Relaxed surfaces of FeInO3 (P63/mmc)

Miller indices refer to the conventional cell with roughly a = 3.3 Å, c = 12.2 Å. A slab's termination, or an adsorbate's site, needn't be the most stable one. Unless it was free, the lattice is the bulk crystal's, which may come from another functional.

A (10-10) slab with H added as an adsorbate (16 Fe, 1 H, 16 In and 48 O atoms, net moment 0.9 μB), relaxed in r2SCAN with the first 54 atoms held:
81
Lattice="6.6591 0 0 0 12.2222 0 0 0 24.9167" pbc="T T F"
O 1.652 7.304 5.901
O 4.981 7.304 5.901
O 1.652 11.03 5.901
O 4.981 11.03 5.901
Fe 1.663 9.167 6.209
Fe 4.993 9.167 6.209
O 0.004 3.056 6.829
O 3.334 3.056 6.829
In 3.326 6.317 6.891
In 6.655 6.317 6.891
In 3.326 12.016 6.891
In 6.655 12.016 6.891
O 3.299 9.167 7.08
O 6.629 9.167 7.08
Fe 1.666 3.056 7.575
Fe 4.995 3.056 7.575
O 1.667 0.919 7.701
O 4.996 0.919 7.701
O 1.667 5.193 7.701
O 4.996 5.193 7.701
O 0.012 7.195 8.883
O 3.342 7.195 8.883
O 0.012 11.139 8.883
O 3.342 11.139 8.883
Fe 0.009 9.167 9.048
Fe 3.338 9.167 9.048
O 1.678 3.056 9.601
O 5.008 3.056 9.601
In 1.671 0.034 9.757
In 5.001 0.034 9.757
In 1.671 6.078 9.757
In 5.001 6.078 9.757
O 1.698 9.167 9.929
O 5.028 9.167 9.929
Fe 3.324 3.056 10.523
Fe 6.654 3.056 10.523
O 0.006 1.051 10.694
O 3.335 1.051 10.694
O 0.006 5.06 10.694
O 3.335 5.06 10.694
O 1.659 7.162 11.723
O 4.989 7.162 11.723
O 1.659 11.171 11.723
O 4.989 11.171 11.723
Fe 1.67 9.167 11.893
Fe 5 9.167 11.893
O 3.296 3.056 12.487
O 6.626 3.056 12.487
In 3.323 6.145 12.66
In 6.653 6.145 12.66
In 3.323 12.189 12.66
In 6.653 12.189 12.66
O 3.316 9.167 12.816
O 6.646 9.167 12.816
Fe 1.652 3.046 13.388
Fe 4.984 3.057 13.413
O 1.654 1.053 13.542
O 4.986 1.053 13.54
O 1.653 5.049 13.514
O 4.987 5.07 13.559
O 0.047 7.102 14.748
O 3.291 7.11 14.739
O 0.018 11.23 14.711
O 3.322 11.219 14.702
Fe 3.394 9.171 14.786
Fe 6.609 9.174 14.79
O 5.116 3.041 15.343
O 1.644 3.081 15.347
In 1.678 0.226 15.533
In 5.017 0.218 15.525
In 1.676 5.787 15.516
In 5.016 5.92 15.542
O 5.001 9.139 15.597
O 1.668 9.268 15.819
Fe 3.374 3.047 16.136
Fe 0.019 3.045 16.301
O 3.358 1.151 16.443
O 0.024 1.122 16.544
O 3.377 4.943 16.46
O 0.003 4.971 16.561
H 1.666 8.706 16.6

A (10-10) slab with H added as an adsorbate (16 Fe, 1 H, 16 In and 48 O atoms, net moment 0.9 μB), relaxed in r2SCAN with the first 54 atoms held:
81
Lattice="6.6591 0 0 0 12.2222 0 0 0 24.9167" pbc="T T F"
O 1.652 7.304 5.901
O 4.981 7.304 5.901
O 1.652 11.03 5.901
O 4.981 11.03 5.901
Fe 1.663 9.167 6.209
Fe 4.993 9.167 6.209
O 0.004 3.056 6.829
O 3.334 3.056 6.829
In 3.326 6.317 6.891
In 6.655 6.317 6.891
In 3.326 12.016 6.891
In 6.655 12.016 6.891
O 3.299 9.167 7.08
O 6.629 9.167 7.08
Fe 1.666 3.056 7.575
Fe 4.995 3.056 7.575
O 1.667 0.919 7.701
O 4.996 0.919 7.701
O 1.667 5.193 7.701
O 4.996 5.193 7.701
O 0.012 7.195 8.883
O 3.342 7.195 8.883
O 0.012 11.139 8.883
O 3.342 11.139 8.883
Fe 0.009 9.167 9.048
Fe 3.338 9.167 9.048
O 1.678 3.056 9.601
O 5.008 3.056 9.601
In 1.671 0.034 9.757
In 5.001 0.034 9.757
In 1.671 6.078 9.757
In 5.001 6.078 9.757
O 1.698 9.167 9.929
O 5.028 9.167 9.929
Fe 3.324 3.056 10.523
Fe 6.654 3.056 10.523
O 0.006 1.051 10.694
O 3.335 1.051 10.694
O 0.006 5.06 10.694
O 3.335 5.06 10.694
O 1.659 7.162 11.723
O 4.989 7.162 11.723
O 1.659 11.171 11.723
O 4.989 11.171 11.723
Fe 1.67 9.167 11.893
Fe 5 9.167 11.893
O 3.296 3.056 12.487
O 6.626 3.056 12.487
In 3.323 6.145 12.66
In 6.653 6.145 12.66
In 3.323 12.189 12.66
In 6.653 12.189 12.66
O 3.316 9.167 12.816
O 6.646 9.167 12.816
Fe 4.986 3.048 13.406
Fe 1.654 3.072 13.38
O 1.662 1.092 13.483
O 1.651 5.042 13.55
O 4.973 5.043 13.522
O 5.021 1.045 13.589
O 6.631 6.921 14.735
O 3.298 7.053 14.751
Fe 6.533 8.801 14.751
Fe 3.277 9.234 14.801
O 0.153 11.43 14.783
O 3.316 11.366 14.756
H 0.72 10.638 15.07
O 5.101 3.122 15.348
O 1.671 2.983 15.376
O 1.507 9.319 15.392
In 4.968 5.788 15.546
O 4.958 9.239 15.505
In 5.006 0.239 15.6
In 1.749 0.554 15.559
In 1.696 5.816 15.56
Fe 0.007 3.082 16.324
Fe 3.401 3.084 16.278
O 3.431 1.22 16.618
O 6.645 1.188 16.609
O 3.341 4.948 16.576
O 0.03 4.968 16.594

A (10-10) slab (16 Fe, 16 In and 48 O atoms), relaxed in r2SCAN with the first 54 atoms held:
80
Lattice="6.6591 0 0 0 12.2222 0 0 0 24.9167" pbc="T T F"
O 1.652 7.304 5.901
O 4.981 7.304 5.901
O 1.652 11.03 5.901
O 4.981 11.03 5.901
Fe 1.663 9.167 6.209
Fe 4.993 9.167 6.209
O 0.004 3.056 6.829
O 3.334 3.056 6.829
In 3.326 6.317 6.891
In 6.655 6.317 6.891
In 3.326 12.016 6.891
In 6.655 12.016 6.891
O 3.299 9.167 7.08
O 6.629 9.167 7.08
Fe 1.666 3.056 7.575
Fe 4.995 3.056 7.575
O 1.667 0.919 7.701
O 4.996 0.919 7.701
O 1.667 5.193 7.701
O 4.996 5.193 7.701
O 0.012 7.195 8.883
O 3.342 7.195 8.883
O 0.012 11.139 8.883
O 3.342 11.139 8.883
Fe 0.009 9.167 9.048
Fe 3.338 9.167 9.048
O 1.678 3.056 9.601
O 5.008 3.056 9.601
In 1.671 0.034 9.757
In 5.001 0.034 9.757
In 1.671 6.078 9.757
In 5.001 6.078 9.757
O 1.698 9.167 9.929
O 5.028 9.167 9.929
Fe 3.324 3.056 10.523
Fe 6.654 3.056 10.523
O 0.006 1.051 10.694
O 3.335 1.051 10.694
O 0.006 5.06 10.694
O 3.335 5.06 10.694
O 1.659 7.162 11.723
O 4.989 7.162 11.723
O 1.659 11.171 11.723
O 4.989 11.171 11.723
Fe 1.67 9.167 11.893
Fe 5 9.167 11.893
O 3.296 3.056 12.487
O 6.626 3.056 12.487
In 3.323 6.145 12.66
In 6.653 6.145 12.66
In 3.323 12.189 12.66
In 6.653 12.189 12.66
O 3.316 9.167 12.816
O 6.646 9.167 12.816
Fe 1.656 3.056 13.368
Fe 4.986 3.054 13.368
O 1.653 1.084 13.531
O 4.982 1.084 13.533
O 1.652 5.028 13.534
O 4.983 5.027 13.532
O 3.331 7.03 14.715
O 6.658 7.031 14.715
O 0 11.304 14.712
O 3.33 11.304 14.711
Fe 0.002 9.167 14.842
Fe 3.332 9.168 14.84
O 1.696 3.053 15.335
O 5.025 3.056 15.335
In 1.67 0.205 15.523
In 5.001 0.204 15.523
In 1.671 5.907 15.524
In 4.999 5.902 15.524
O 1.664 9.169 15.589
O 4.993 9.175 15.587
Fe 0.003 3.056 16.206
Fe 3.332 3.053 16.206
O 0.014 1.193 16.511
O 3.344 1.19 16.511
O 0.015 4.919 16.511
O 3.343 4.916 16.513
